Relaxed structures from a DFT study of a free-standing 0.8 nm diameter [110] nanowire of NbAs (I41md); 14 atoms per repeat

They can include metastable forms, forms that only their symmetry keeps from distorting, and reference structures, such as a clean host or a free molecule. Many lattices were held, and may come from another functional.

A wire (7 As and 7 Nb atoms), relaxed in PBEsol:
14
Lattice="4.9062 0 0 0 18.3 0 0 -9.15 15.8483" pbc="T F F"
As 2.81 2.736 4.687
As 0.319 5.843 5.173
Nb 0.365 3.171 5.452
Nb 2.783 5.174 5.765
Nb 2.794 2.563 7.213
Nb 0.318 4.831 7.624
Nb 2.739 7.062 7.659
As 0.353 2.163 7.985
As 2.751 4.716 8.406
As 0.317 7.355 8.61
Nb 4.222 3.643 10.161
Nb 1.488 5.632 10.374
As 1.742 3.058 10.792
As 3.977 6.103 11.037

A wire (7 As and 7 Nb atoms), relaxed in PBEsol:
14
Lattice="4.9062 0 0 0 18.3 0 0 -9.15 15.8483" pbc="T F F"
As 2.082 6.432 4.704
As 4.577 3.318 5.162
Nb 4.527 5.987 5.459
Nb 2.114 3.985 5.759
Nb 2.105 6.581 7.232
Nb 2.173 2.081 7.63
Nb 4.586 4.318 7.621
As 4.546 6.984 7.999
As 2.153 4.414 8.407
As 4.592 1.793 8.598
Nb 0.694 5.499 10.164
Nb 3.437 3.511 10.373
As 3.172 6.093 10.773
As 0.945 3.054 11.056

A wire (7 As and 7 Nb atoms), relaxed in r2SCAN:
14
Lattice="4.9062 0 0 0 18.3 0 0 -9.15 15.8483" pbc="T F F"
As 2.082 6.444 4.646
As 4.576 3.32 5.111
Nb 4.523 6.004 5.427
Nb 2.113 3.962 5.729
Nb 2.14 6.596 7.179
Nb 2.143 2.072 7.616
Nb 4.587 4.315 7.601
As 4.582 7.008 7.977
As 2.157 4.429 8.408
As 4.54 1.769 8.588
Nb 0.705 5.493 10.215
Nb 3.428 3.497 10.405
As 3.189 6.078 10.886
As 0.938 3.064 11.149
